Relaxed structures: Hf3Rh on amorphous HfO2

The learned potential PET-MAD made the oxide and the electrode by melting and quenching. DFT then relaxed the atoms toward forces of 0.1 eV/Å.

A periodic stack of oxide and electrode (Hf87O84Rh15), relaxed in r2SCAN:
186
Lattice="10.5 0 0 0 10.5 0 0 0 26.0029" pbc="T T T"
O 8.597 2.852 0.13
Hf 4.003 5.738 0.084
O 10.206 9.949 0.07
Hf 5.254 0.309 0.31
O 7.131 9.882 0.784
O 1.019 2.237 0.896
Hf 6.951 6.843 0.897
O 0.118 7.719 1.24
O 3.443 4.369 1.527
O 0.441 4.717 1.513
O 5.623 5.59 1.558
O 3.207 6.941 1.616
O 1.731 10.111 1.649
O 4.605 9.618 1.752
O 8.981 0.779 1.995
O 5.97 1.358 2.186
O 8.543 6.33 2.207
Hf 10.284 9.585 2.237
Hf 1.9 3.42 2.295
O 6.465 7.862 2.563
Hf 3.033 8.759 2.587
Hf 0.114 6.289 2.723
Hf 6.801 9.812 2.95
Hf 4.226 5.714 3.128
O 2.947 1.865 3.157
O 8.686 8.789 3.161
O 1.115 7.949 3.557
Hf 4.857 1.833 3.729
Hf 9.034 1.923 3.733
O 0.486 2.774 3.682
O 2.172 5.067 3.724
O 10.412 0.178 4.01
O 3.959 7.565 4.004
Hf 7.873 7.053 4.071
O 7.958 3.518 4.234
O 4.563 3.89 4.158
O 2.536 9.941 4.275
O 5.245 10.437 4.307
O 9.664 5.868 4.447
O 6.06 5.988 4.399
O 7.804 0.493 4.582
Hf 1.59 1.196 4.618
O 6.804 8.562 5.062
Hf 6.221 4.2 5.552
Hf 1.628 8.6 5.569
O 9.768 2.008 5.72
O 5.662 2.083 5.688
Hf 2.687 4.287 5.693
O 9.947 8.466 5.715
Hf 9.436 4.241 5.758
Hf 5.113 7.512 5.778
O 2.831 2.229 5.899
O 3.772 5.909 6.039
Hf 6.248 0.09 6.149
Hf 9.459 10.453 6.086
O 1.088 0.005 6.27
O 0.834 4.456 6.434
O 3.468 8.577 6.415
O 7.719 3.529 6.794
O 7.863 0.535 7.273
O 5.73 8.942 7.342
Hf 4.299 2.268 7.449
Hf 9.567 7.459 7.452
Hf 4.434 5.271 7.977
Hf 7.703 5.216 8.182
Hf 1.275 0.146 8.319
Hf 8.334 2.303 8.372
Hf 0.419 4.686 8.497
Hf 3.701 8.807 8.48
Rh 1.189 7.914 8.645
Hf 6.806 7.962 8.772
Hf 9.145 9.921 9.537
Rh 3.269 0.632 9.835
Hf 5.828 0.739 9.879
Hf 2.864 3.316 9.918
Rh 4.849 6.754 10.036
Hf 6.004 3.871 10.247
Hf 0.282 1.947 10.366
Hf 2.291 6.422 10.411
Hf 9.612 6.842 10.495
Rh 8.672 4.362 10.697
Rh 6.931 9.172 11.105
Hf 1.163 9.412 11.188
Hf 8.153 1.996 11.572
Hf 4.167 8.829 11.762
Hf 6.65 6.615 11.875
Rh 5.286 2.235 12.021
Hf 0.863 4.096 12.309
Hf 2.793 1.397 12.439
Hf 3.779 4.732 12.445
Hf 9.045 8.736 12.648
Rh 10.472 1.02 12.723
Hf 6.379 0.219 13.295
Hf 8.936 5.589 13.315
Hf 1.557 7.038 13.297
Hf 6.169 4.192 13.831
Rh 1.35 9.565 14.053
Hf 4.502 6.935 14.321
Rh 4.165 2.356 14.646
Hf 8.678 2.675 14.572
Hf 3.812 9.936 14.811
Hf 7.121 8.132 14.9
Hf 9.477 10.465 14.956
Hf 1.518 1.828 15.172
Rh 0.062 4.364 15.281
Hf 2.691 4.795 15.287
Hf 10.003 7.554 15.531
Hf 8.016 5.133 16.194
Hf 6.431 0.856 16.319
Rh 2.439 7.35 16.41
Rh 5.484 6.122 16.561
Hf 5.109 3.517 16.779
Hf 1.411 9.806 16.936
Rh 3.533 0.786 17.019
Hf 10.01 2.022 17.397
Rh 2.043 3.294 17.377
Hf 5.104 8.746 17.447
Hf 8.428 9.479 17.504
Hf 0.519 5.695 17.564
Rh 8.062 7.058 17.693
O 5.657 2.086 18.298
Hf 3.636 5.803 18.301
O 5.539 9.133 19.448
Hf 6.345 0.494 19.534
O 10.149 2.022 19.492
Hf 3.986 2.736 19.545
O 8.235 10.146 19.471
O 0.277 5.468 19.592
O 7.342 6.917 19.729
Hf 1.03 3.541 19.905
Hf 10.131 0.011 19.995
O 2.916 4.571 20.007
O 4.533 6.727 19.976
Hf 9.097 6.331 20.458
O 2.3 2.049 20.551
O 1.515 9.868 20.575
O 4.583 0.903 20.667
O 5.246 3.983 20.782
O 8.454 4.477 20.914
Hf 6.096 7.835 20.923
O 9.865 8.431 20.858
O 7.066 1.587 21.14
Hf 4.017 5.521 21.528
Hf 2.906 0.451 21.619
Hf 6.95 3.509 21.667
Hf 1.253 8.143 21.714
O 2.219 6.404 21.904
O 6.83 9.541 21.942
O 9.681 0.468 21.956
O 0.662 3.52 21.991
O 7.882 7.183 22.213
O 10.267 6.27 22.34
O 3.061 9.02 22.408
O 4.972 7.095 22.558
Hf 8.812 8.992 22.77
Hf 9.906 2.223 22.929
O 3.214 4.234 22.863
Hf 6.526 0.703 23.145
O 5.297 2.346 23.18
O 7.904 2.409 23.329
O 6.989 4.777 23.279
Hf 1.294 5.085 23.283
O 0.376 8.829 23.318
O 2.471 1.236 23.432
Hf 8.697 5.971 23.753
O 9.717 4.106 23.918
Hf 4.015 8.22 24.072
O 8.153 10.394 24.091
Hf 3.608 2.795 24.209
O 5.147 9.974 24.366
O 2.866 6.566 24.599
O 8.902 7.851 24.553
O 10.478 1.613 24.704
Hf 6.943 3.604 24.948
O 1.832 3.804 24.89
O 0.23 6.018 24.931
O 2.278 9.138 25.178
O 6.576 1.548 25.35
O 4.962 4.069 25.256
Hf 0.441 8.006 25.279
O 5.314 7.274 25.541
O 7.775 5.416 25.601
Hf 1.626 0.549 25.733
Hf 10.468 3.692 25.821
O 3.539 1.388 25.876
Hf 8.504 0.763 25.973

A periodic stack of oxide and electrode (Hf87O84Rh15), relaxed in r2SCAN:
186
Lattice="10.5 0 0 0 10.5 0 0 0 25.6608" pbc="T T T"
O 6.517 8.978 0.132
O 9.175 8.114 0.222
O 0.245 0.854 0.276
Hf 5.129 3.449 0.288
O 4.453 1.234 0.446
O 6.808 2.471 0.403
Hf 6.429 0.47 0.464
Hf 2.308 7.375 0.836
O 3.556 8.966 0.802
O 0.739 5.972 0.881
O 6.602 6.724 1.548
O 3.659 3.272 1.659
O 3.865 6.444 1.721
Hf 5.229 8.195 1.683
O 7.958 0.704 1.796
O 9.162 3.192 1.824
O 2.119 0.571 1.905
O 5.91 4.298 2.095
Hf 10.264 1.359 2.198
O 5.534 10.199 2.22
Hf 10.452 4.674 2.295
Hf 9.636 8.057 2.274
O 1.277 8.287 2.262
Hf 3.899 1.295 2.546
O 8.959 6.107 2.465
Hf 7.351 2.92 2.74
O 0.97 2.957 2.68
O 10.073 9.979 2.949
Hf 3.988 4.737 3.023
O 7.827 8.499 3.048
O 2.051 5.271 3.351
O 5.832 1.774 3.513
Hf 7.064 6.27 3.552
Hf 7.24 10.397 3.644
O 5.386 7.913 3.669
O 8.538 1.57 3.997
Hf 1.36 9.567 3.984
O 3.409 2.74 4.114
O 3.371 10.41 4.062
O 7.727 4.307 4.174
O 0.794 1.123 4.346
O 10.422 7.691 4.282
O 10.414 4.777 4.354
O 5.242 5.433 4.427
Hf 1.424 3.142 4.704
O 2.499 7.967 4.852
Hf 1.314 6.304 4.983
Hf 4.337 8.786 5.21
O 5.816 10.275 5.239
O 7.973 6.59 5.336
O 8.267 9.81 5.396
Hf 4.418 1.447 5.635
Hf 9.658 0.854 5.665
O 0.332 9.578 5.928
O 10.157 2.94 5.998
O 2.216 4.679 5.959
Hf 8.921 4.695 5.972
Hf 9.189 8.058 6.193
O 4.882 3.371 6.352
Hf 5.444 5.381 6.522
O 10.393 6.206 6.506
O 4.978 7.409 6.487
O 3.61 10.175 6.599
O 7.171 4.514 7.126
Hf 6.968 10.316 7.094
Hf 3.151 3.764 7.634
Hf 0.476 2.449 7.915
Hf 6.188 2.559 7.945
Hf 0.589 9.917 8.009
Hf 5.411 7.987 8.447
Hf 3.553 0.448 8.466
Hf 0.062 6.319 8.614
Hf 7.466 5.435 9.117
Hf 8.453 8.38 9.211
Hf 8.821 1.004 9.476
Rh 9.644 3.921 9.536
Hf 4.251 5.675 9.886
Rh 3.441 8.553 10.049
Hf 6.044 10.464 9.964
Rh 7.125 2.949 10.345
Hf 1.197 1.203 10.397
Hf 1.577 4.21 10.424
Hf 4.374 2.663 10.57
Hf 0.826 8.832 10.954
Rh 1.768 6.539 11.279
Hf 6.29 7.52 11.444
Hf 9.516 6.418 11.52
Hf 3.56 10.494 11.857
Hf 8.58 9.402 12.051
Hf 9.466 3.161 12.159
Hf 6.581 4.541 12.274
Hf 6.614 1.26 12.394
Rh 3.933 4.946 12.408
Rh 1.994 2.671 12.582
Hf 0.401 0.48 13.073
Hf 3.516 7.578 13.063
Rh 5.577 9.447 13.303
Hf 1.411 5.164 13.502
Hf 4.337 2.633 13.998
Hf 0.118 8.05 14.091
Hf 8.812 5.43 14.251
Rh 8.21 0.086 14.454
Hf 7.214 2.814 14.567
Hf 7.335 8.026 14.805
Hf 5.373 5.481 14.956
Hf 2.623 9.907 14.974
Hf 1.36 2.56 15.216
Rh 0.096 0.29 15.625
Hf 5.623 0.306 15.584
Rh 4.784 8.08 15.806
Rh 0.19 4.82 16.131
Hf 2.43 6.83 16.077
Rh 3.192 4.316 16.32
Rh 3.274 1.267 16.689
Hf 9.006 2.688 16.729
Rh 7.659 5.033 16.847
Hf 9.535 7.041 16.872
Hf 5.496 3.207 17.058
Hf 8.418 9.943 17.056
Rh 0.935 8.735 17.414
Hf 3.505 9.161 17.886
Hf 0.822 0.708 18.007
Hf 5.716 6.533 17.968
Hf 1.5 4.341 18.278
O 9.457 1.909 18.635
O 7.4 10.249 18.87
Hf 3.58 1.718 19.233
O 5.429 2.597 19.161
O 1.648 2.511 19.302
Hf 8.412 5.214 19.334
Hf 7.458 1.783 19.393
O 4.554 7.92 19.405
O 4.909 5.316 19.621
O 7.122 6.866 19.712
O 4.067 10.355 19.663
O 1.999 5.379 19.996
Hf 5.873 9.556 19.989
O 0.608 0.315 20.096
O 10.21 4.244 20.061
O 9.681 6.965 20.181
O 7.37 3.773 20.284
Hf 10.47 2.214 20.542
Hf 0.234 8.9 20.492
Hf 3.573 6.529 20.558
O 6.326 0.806 20.995
Hf 5.404 3.842 20.952
O 8.704 1.523 21.079
O 1.725 7.559 21.182
O 3.737 2.509 21.263
Hf 0.42 5.781 21.314
Hf 7.838 7.261 21.573
O 6.22 8.672 21.742
O 9.041 8.912 21.67
O 3.827 4.893 21.962
O 8.858 5.486 22.054
O 0.812 2.311 22.324
O 6.277 5.697 22.335
O 4.002 7.434 22.44
O 0.803 9.537 22.544
Hf 7.466 1.322 22.688
O 6.309 3.026 22.705
O 1.328 4.748 22.842
Hf 2.658 3.132 22.857
O 0.187 7.075 23.238
Hf 2.188 8.219 23.215
Hf 7.669 4.485 23.397
O 8.736 2.804 23.514
O 7.792 7.916 23.628
Hf 5.475 8.94 23.638
Hf 4.573 5.744 23.685
O 9.046 0.319 23.805
Hf 9.691 8.918 23.793
O 3.588 9.608 23.878
O 6.272 0.292 23.991
O 2.172 1.607 24.247
Hf 10.488 1.892 24.217
O 3.838 3.913 24.383
Hf 0.414 5.478 24.593
O 2.544 6.539 24.554
O 5.352 7.271 24.741
O 8.83 5.52 24.806
O 6.216 4.956 24.865
O 1.277 8.893 25.039
O 0.348 3.604 25.124
Hf 7.478 6.974 25.444
Hf 2.395 0.101 25.579

A periodic stack of oxide and electrode (Hf87O84Rh15), relaxed in r2SCAN:
186
Lattice="10.5 0 0 0 10.5 0 0 0 25.2578" pbc="T T T"
O 1.266 0.89 0.071
O 6.31 0.853 0.157
Hf 0.975 4.552 0.49
Hf 6.082 9.446 0.83
O 7.716 2.734 0.956
O 9.97 6.19 0.978
O 7.358 5.502 1.252
O 2.007 6.291 1.277
Hf 10.326 0.955 1.435
O 4.613 2.747 1.414
O 10.182 3.166 1.379
O 4.181 0.066 1.516
O 7.466 7.999 1.492
O 9.84 9.328 1.466
O 4.529 6.139 1.597
O 2.073 9.207 1.619
Hf 0.566 7.782 1.808
O 2.3 3.972 2.048
Hf 6.34 1.727 2.099
Hf 8.461 4.153 2.249
O 7.158 10.429 2.397
O 1.532 1.256 2.576
Hf 6.257 6.689 2.622
O 5.222 8.505 2.57
Hf 3.221 2.352 2.959
Hf 3.513 9.352 3.026
Hf 3.135 5.648 3.052
Hf 8.539 9.245 3.288
O 9.83 0.442 3.358
O 2.379 7.589 3.421
O 7.713 2.564 3.47
O 10.264 7.937 3.637
O 5.114 1.571 3.748
O 6.987 5.028 3.725
O 9.637 5.006 3.662
O 7.555 7.609 4.046
O 3.953 3.932 4.146
O 4.782 6.367 4.229
O 3.057 0.296 4.382
Hf 0.909 0.813 4.567
O 1.717 2.781 4.629
O 1.84 5.434 4.828
Hf 1.192 7.495 5.141
O 8.121 10.211 5.105
Hf 0.047 4.041 5.161
Hf 5.647 4.514 5.157
Hf 8.325 6.151 5.227
Hf 8.059 1.774 5.4
O 10.047 2.017 5.468
Hf 4.848 0.847 5.64
O 5.352 9.343 5.596
O 0.908 9.603 5.665
O 6.105 2.683 5.943
O 8.598 4.068 5.927
O 10.222 6.349 5.925
O 2.915 8.077 6.05
Hf 2.688 3.919 6.211
O 6.51 6.044 6.173
Hf 4.795 7.456 6.197
O 3.455 2.04 6.547
O 4.223 5.192 6.567
Hf 7.137 9.601 6.924
O 0.748 4.049 7.096
Hf 1.949 9.346 7.521
Hf 9.778 7.363 7.739
Hf 6.437 2.264 8.053
Hf 9.062 3.982 8.067
Hf 7.107 6.577 8.136
Rh 8.593 0.809 8.421
Hf 3.404 2.009 8.617
Hf 4.23 5.16 8.693
Hf 1.477 4.188 9.126
Rh 5.659 0.16 9.252
Hf 4.98 8.201 9.303
Rh 0.195 9.239 9.366
Hf 0.419 1.317 9.733
Hf 2.001 7.16 9.782
Rh 9.668 6.197 9.919
Hf 8.147 8.954 9.946
Hf 6.773 4.438 10.138
Hf 2.963 10.201 10.581
Hf 7.79 1.495 10.812
Hf 9.702 3.934 11.174
Hf 4.874 2.173 11.252
Rh 5.723 6.67 11.359
Hf 3.488 4.884 11.722
Hf 0.37 9.477 12.068
Hf 5.875 9.47 12.07
Hf 8.195 6.812 12.325
Hf 3.428 7.837 12.275
Hf 0.768 6.188 12.437
Hf 1.722 2.173 12.462
Rh 9.575 1.735 12.706
Rh 8.363 9.632 12.701
Hf 6.83 3.937 12.788
Rh 3.874 0.364 13.122
Hf 6.853 1.292 13.878
Hf 4.155 3.046 14.045
Hf 5.43 6.233 14.153
Hf 9.475 4.004 14.32
Rh 1.522 4.118 14.318
Hf 10.067 7.832 14.659
Hf 2.263 9.527 14.669
Hf 2.533 6.366 14.806
Rh 4.803 8.765 14.8
Rh 7.95 6.091 14.957
Hf 9.947 0.425 15.06
Hf 7.387 8.915 15.188
Rh 2.23 1.549 15.399
Hf 6.245 3.464 15.897
Hf 4.842 0.556 16.149
Rh 1.182 8.26 16.718
Hf 3.453 4.456 16.849
Hf 0.509 2.822 16.903
Rh 8.629 3.902 16.925
Hf 0.38 5.792 17.148
Hf 6.598 6.193 17.24
Hf 3.746 7.617 17.23
Hf 7.894 1.437 17.492
Rh 6.318 8.693 17.555
Hf 1.88 0.236 17.669
Hf 9.403 9.239 17.69
O 3.876 0.428 18.284
Hf 4.759 2.275 18.689
O 1.334 2.067 18.783
O 3.506 3.815 18.855
O 0.429 10.079 19.139
O 6.67 2.549 19.207
O 0.754 5.99 19.166
O 6.957 5.886 19.261
O 3.303 7.505 19.331
O 8.555 0.907 19.535
Hf 1.146 8.066 19.503
O 9.367 8.109 19.478
Hf 8.168 4.118 19.668
Hf 1.453 4.167 19.731
Hf 4.51 9.35 19.799
Hf 4.656 5.901 19.906
Hf 7.428 7.872 19.917
O 10 3.293 20.031
Hf 10.469 1.258 20.214
O 6.466 9.809 20.156
O 4.789 1.187 20.642
O 2.554 9.551 20.621
Hf 6.949 1.169 20.826
O 2.991 5.182 20.809
O 5.394 7.597 20.852
O 8.618 5.576 21.273
O 7.581 3.067 21.444
O 5.67 5.013 21.407
O 1.524 1.882 21.599
O 0.875 7.569 21.599
O 0.823 4.641 21.778
O 9.947 0.295 22.014
O 7.601 8.395 21.952
Hf 3.375 1.052 22.146
O 4.356 9.514 22.378
Hf 2.438 8.49 22.46
O 3.753 3.021 22.645
Hf 7.176 4.74 22.602
Hf 10.192 6.088 22.566
O 7.302 0.623 22.756
Hf 2.62 4.732 22.753
Hf 5.743 8.057 22.915
O 3.686 6.858 22.971
Hf 8.749 9.559 23.154
O 1.949 10.363 23.16
Hf 0.467 1.629 23.487
O 9.383 2.762 23.506
O 6.502 6.39 23.819
O 9.58 7.829 23.809
O 6.333 3.342 23.918
O 8.837 5.311 23.891
O 1.298 5.805 24.023
O 3.922 1.068 24.163
Hf 7.788 1.918 24.302
O 1.536 3.259 24.254
O 7.165 8.857 24.393
O 2.142 8.287 24.519
Hf 4.53 2.941 24.617
O 3.7 4.771 24.63
O 9.309 0.507 24.719
O 4.667 8.436 24.969
Hf 3.453 6.74 25.096
Hf 8.188 6.853 25.07
Hf 2.809 10.117 25.16

A periodic stack of oxide and electrode (Hf87O84Rh15), relaxed in r2SCAN:
186
Lattice="10.5 0 0 0 10.5 0 0 0 25.2093" pbc="T T T"
Hf 5.545 4.394 0.123
O 8.912 8.397 0.062
O 4.696 0.447 0.187
Hf 3.395 7.162 0.425
Hf 7.3 7.141 0.458
Hf 3.317 2.036 0.578
O 1.438 1.163 0.911
O 9.106 6.119 0.914
O 7.12 10.176 1.049
O 9.193 2.834 1.148
O 1.601 6.488 1.248
O 5.384 7.712 1.247
O 4.1 5.428 1.399
O 3.117 9.012 1.364
O 5.256 2.792 1.519
O 0.445 9.365 1.476
Hf 7.305 1.771 1.629
O 6.789 5.355 1.594
Hf 5.042 9.811 1.857
Hf 8.99 9.362 1.995
Hf 8.796 4.579 2.131
O 2.834 3.402 2.334
O 3.518 0.831 2.526
O 7.709 7.816 2.556
Hf 1.772 10.323 2.679
Hf 2.219 5.331 2.754
O 8.705 0.592 2.88
O 0.176 4.753 2.88
Hf 5.454 6.178 2.966
O 5.952 0.952 3.099
O 7.593 3.108 3.068
O 3.597 6.848 3.313
Hf 4.445 2.597 3.462
O 5.21 9.134 3.771
O 5.39 4.402 3.906
O 9.805 8.771 3.915
O 0.69 0.948 4.018
O 8.35 5.349 4.018
O 2.086 8.99 4.164
O 1.473 6.219 4.633
Hf 8.005 7.572 4.589
O 6.147 6.876 4.747
Hf 9.411 0.227 4.917
Hf 10.297 5.004 4.886
Hf 7.249 3.532 5.034
Hf 3.788 8.245 4.954
Hf 6.109 0.193 5.13
O 3.062 2.639 5.051
O 5.522 2.255 5.247
O 7.712 9.472 5.158
O 7.858 1.494 5.38
Hf 1.105 2.467 5.436
Hf 0.694 8.033 5.429
O 9.38 3.346 5.523
O 9.488 6.794 5.742
O 3.966 6.41 5.833
O 4.256 10.118 5.855
O 1.097 4.349 6.592
O 10.492 9.544 6.592
O 7.393 4.95 6.659
Hf 5.727 6.142 6.748
O 2.396 8.149 6.675
Hf 4.136 2.368 6.876
Hf 2.391 5.881 6.982
Hf 8.857 2.15 7.259
Hf 0.861 0.695 7.696
Hf 8.902 6.513 7.822
Hf 4.404 9.764 7.893
Rh 6.608 8.052 8.283
Rh 4.227 4.407 8.434
Hf 8.722 9.732 8.448
Hf 1.107 3.457 8.538
Hf 1.066 8.226 8.502
Hf 6.94 4.061 8.708
Hf 6.364 1.222 8.892
Hf 4.247 6.925 9.346
Rh 9.494 4.784 9.649
Hf 3.394 1.497 9.7
Rh 2.935 9.159 10.099
Hf 8.935 2.28 10.255
Hf 1.601 5.793 10.362
Hf 9.276 7.817 10.63
Hf 5.984 9.265 10.653
Hf 0.505 10.37 10.811
Hf 6.766 6.12 10.887
Hf 4.168 4.268 11.164
Rh 8.231 10.353 11.286
Hf 1.448 2.708 11.791
Hf 6.154 2.011 11.931
Rh 1.173 7.82 11.969
Hf 4.126 7.268 12.127
Hf 3.435 0 12.279
Hf 9.868 5.205 12.277
Rh 7.606 4.117 12.532
Rh 7.297 7.749 12.792
Hf 9.256 1.723 13.139
Rh 3.901 2.693 13.375
Hf 9.719 8.939 13.512
Rh 1.144 0.223 13.578
Hf 2.321 5.147 13.631
Hf 5.498 5.18 13.8
Hf 6.863 10.282 13.751
Rh 0.264 6.573 14.473
Hf 2.263 8.271 14.479
Rh 9.783 3.814 14.736
Hf 8.265 6.14 14.917
Hf 4.098 0.421 15.047
Hf 5.321 7.975 14.977
Hf 6.964 2.849 15.053
Hf 1.332 2.327 15.28
Rh 7.802 8.685 15.728
Hf 3.976 3.525 15.864
Hf 8.97 0.67 16.009
Rh 3.664 6.117 16.384
Rh 1.415 10.374 16.395
Hf 10.318 8.317 16.627
Hf 1.173 5.355 16.796
Hf 6.112 5.583 16.893
Hf 9.012 3.7 17.198
Hf 3.331 8.659 17.3
Hf 6.002 10.092 17.285
Hf 3.236 1.144 17.754
O 9.295 1.66 17.891
O 10.397 8.765 18.637
Hf 0.122 0.271 18.82
O 7.767 3.626 18.992
O 1.575 5.548 18.951
O 5.799 5.638 19.009
O 5.417 1.44 19.146
Hf 7.513 1.63 19.053
Hf 3.758 5.965 19.097
O 3.702 8.015 19.301
O 6.31 9.417 19.261
Hf 10.493 6.901 19.424
O 3.353 3.954 19.666
O 8.713 0.034 19.817
O 2.953 0.912 19.841
O 8.501 7.285 19.759
Hf 1.271 3.849 20.146
Hf 7.597 5.427 20.056
Hf 4.412 9.767 20.129
O 0.046 2.267 20.316
O 9.802 5.09 20.335
Hf 4.402 2.516 20.609
Hf 7.499 8.755 20.735
O 0.611 10.395 20.825
O 1.044 7.427 20.95
O 7.555 1.744 21.155
O 6.744 6.846 21.353
Hf 9.5 0.995 21.596
O 3.772 6.343 21.697
O 3.017 9.323 21.707
O 4.445 0.842 21.823
O 2.619 2.727 21.758
O 5.647 9.021 21.768
Hf 2.157 0.699 21.864
O 7.759 4.467 21.861
O 5.351 3.561 21.952
O 1.176 4.64 21.99
O 8.59 9.695 22.297
Hf 2.28 7.553 22.392
Hf 9.661 4.807 22.459
Hf 6.979 2.751 22.829
Hf 5.484 6.935 22.888
O 9.163 2.647 23.032
O 9.598 6.635 23.084
O 0.502 0.983 23.154
Hf 2.881 4.306 23.28
O 6.561 0.752 23.52
Hf 4.726 10.136 23.454
O 2.756 0.305 23.872
O 3.961 8.163 23.86
O 2 6.1 23.972
O 1.089 8.373 24.026
O 4.362 5.59 24.1
O 6.503 8.452 24.121
O 6.74 5.86 24.237
Hf 7.904 9.917 24.175
O 4.266 3.103 24.34
O 10.243 4.557 24.434
O 1.857 3.167 24.625
Hf 10.375 2.566 24.757
Hf 0.078 6.632 24.807
Hf 0.94 10.185 24.779
O 7.032 3.042 24.888
O 9.461 0.482 25.024

A periodic stack of oxide and electrode (Hf87O84Rh15), relaxed in r2SCAN:
186
Lattice="10.5 0 0 0 10.5 0 0 0 25.991" pbc="T T T"
O 8.417 5.079 0.034
Hf 1.786 1.139 0.398
O 10.236 1.782 0.878
Hf 0.42 8.268 0.914
O 6.696 10.035 1.328
Hf 8.403 0.747 1.386
O 2.62 5.139 1.381
O 1.512 9.91 1.41
O 9.208 9.324 1.515
O 10.45 4.327 1.641
O 7.417 7.114 1.654
O 4.263 9.767 1.814
O 6.619 4.241 1.956
O 10.015 6.756 2.134
Hf 8.474 5.224 2.233
O 1.907 7.54 2.154
O 1.948 2.044 2.253
O 7.042 1.609 2.546
Hf 1.26 5.673 2.671
Hf 0 2.633 2.88
O 9.528 0.857 3.142
Hf 8.496 8.193 3.136
Hf 2.753 9.167 3.088
O 4.51 1.556 3.26
Hf 5.79 10.438 3.258
O 8.922 3.773 3.551
Hf 6.053 3.034 3.688
O 1.627 4.026 3.83
O 7.984 6.348 3.88
Hf 2.793 2.198 4.117
O 2.026 0.157 4.236
O 10.204 8.705 4.184
O 7.266 9.305 4.189
O 4.466 9.18 4.308
O 4.261 3.709 4.491
O 2.39 7.733 4.649
O 0.531 2.119 4.818
O 10.448 5.755 4.826
Hf 10.434 0.144 4.932
O 6.362 1.45 5.014
O 6.906 4.042 5.236
Hf 8.418 5.369 5.593
Hf 0.716 4.016 5.806
Hf 0.666 7.504 5.754
O 8.702 0.5 5.993
O 4.814 6.251 6.01
Hf 4.017 8.003 5.975
O 2.531 2.823 6.242
O 9.218 3.542 6.323
O 2.143 5.448 6.341
O 8.696 7.47 6.262
Hf 4.06 4.452 6.387
Hf 7.449 2.255 6.469
O 0.531 9.484 6.502
Hf 7.704 9.313 6.666
O 5.632 9.047 6.824
O 5.594 3.312 7.294
O 2.378 7.827 7.275
Hf 1.914 2.593 8.257
Hf 1.637 5.88 8.35
Hf 9.122 6.88 8.28
Hf 9.599 3.966 8.447
Hf 1.125 9.054 8.419
Hf 6.361 4.946 8.782
Hf 5.289 9.548 8.796
Rh 7.232 0.923 8.958
Hf 5.01 2.262 9.024
Rh 2.933 0.412 9.3
Hf 9.943 1.183 9.273
Rh 3.464 4.343 9.505
Rh 6.622 7.39 9.628
Rh 3.952 7.148 9.84
Hf 8.421 9.263 9.78
Rh 0.619 4.125 10.611
Rh 0.036 7.054 10.571
Hf 7.729 2.905 10.724
Hf 8.069 5.857 11.061
Hf 3.079 9.214 11.236
Hf 2.796 2.147 11.308
Hf 2.355 5.856 11.499
Hf 0.261 9.548 11.626
Hf 5.2 4.196 11.66
Rh 8.39 0.512 11.924
Hf 5.789 0.643 11.884
Hf 5.275 7.344 12.073
Hf 10.367 2.208 12.265
Hf 8.093 8.299 12.723
Hf 10.049 5.211 13.131
Rh 4.361 9.612 13.564
Hf 1.938 0.553 13.723
Rh 3.73 5.663 13.726
Hf 1.638 7.957 13.838
Hf 7.652 2.549 13.902
Hf 1.987 3.619 13.925
Hf 6.913 5.529 13.995
Hf 4.573 2.353 14.1
Hf 9.37 10.432 14.387
Rh 10.409 2.398 15.064
Rh 7.023 8.309 15.11
Hf 9.449 7.236 15.247
Hf 6.163 0.201 15.311
Hf 4.499 7.697 15.387
Hf 1.399 5.696 16.038
Hf 9.11 4.395 16.09
Hf 4.239 4.734 16.051
Rh 6.489 3.413 16.184
Rh 2.525 2.524 16.265
Rh 1.154 8.46 16.341
Hf 3.183 10.255 16.325
Hf 0.235 0.368 16.915
Hf 6.928 6.282 17.035
Hf 8.094 1.647 17.221
Hf 8.326 8.972 17.463
Hf 4.684 2.11 17.633
Hf 0.593 3.168 18.14
Hf 5.43 9.625 18.128
Hf 3.028 7.7 18.181
Hf 10.007 6.493 18.264
O 6.333 5.557 18.882
Hf 1.902 0.218 19.145
O 9.807 8.549 19.057
Hf 7.845 4.112 19.194
O 7.334 9.325 19.312
O 7.668 1.748 19.38
O 1.859 2.205 19.536
O 4.651 2.698 19.647
O 4.705 7.923 19.667
O 9.857 3.882 19.799
Hf 6.731 7.334 19.801
O 2.188 8.639 19.972
O 5.201 0.045 20.089
Hf 8.915 0.161 20.098
O 0.267 6.361 20.296
O 2.564 4.679 20.741
O 0.432 10.467 20.718
Hf 6.104 1.714 20.8
O 7.911 6.043 20.801
Hf 0.278 8.3 20.801
Hf 3.105 2.773 21.031
Hf 3.95 9.292 21.091
O 7.028 3.589 21.166
Hf 0.371 4.599 21.402
O 8.826 8.992 21.424
O 9.209 1.362 21.862
O 1.233 2.741 22.025
O 6.98 0.547 22.221
O 4.556 1.782 22.162
O 5.735 8.658 22.285
O 2.525 10.37 22.319
Hf 7.316 5.139 22.446
Hf 3.304 5.637 22.366
O 5.405 5.941 22.365
O 3.344 7.784 22.495
Hf 0.503 1.05 22.678
O 1.346 5.844 22.729
O 9.418 4.931 22.827
O 0.451 8.301 22.849
Hf 7.606 9.151 22.977
O 3.439 3.774 23.155
O 8.08 7.093 23.465
Hf 7.976 1.629 23.752
O 6.616 3.401 23.829
Hf 10.313 6.628 23.922
Hf 5.059 7.406 23.891
Hf 2.147 9.014 23.872
O 9.89 2.328 24.031
Hf 4.608 2.301 24.14
O 8.54 10.333 24.297
O 3.554 6.115 24.41
O 1.139 0.184 24.559
O 6.056 0.994 24.746
O 6.435 8.639 24.936
O 3.944 8.877 24.856
O 6.163 5.936 25.049
O 0.607 5.197 25.137
O 1.397 7.747 25.219
O 3.652 1.04 25.518
O 1.615 2.959 25.493
Hf 2.655 4.708 25.517
O 9.512 7.618 25.507
Hf 10.045 3.51 25.642
O 4.563 3.664 25.676
Hf 7.628 7.186 25.73
O 8.003 2.458 25.909
Hf 6.558 4.057 25.894
Hf 5.149 10.092 25.959
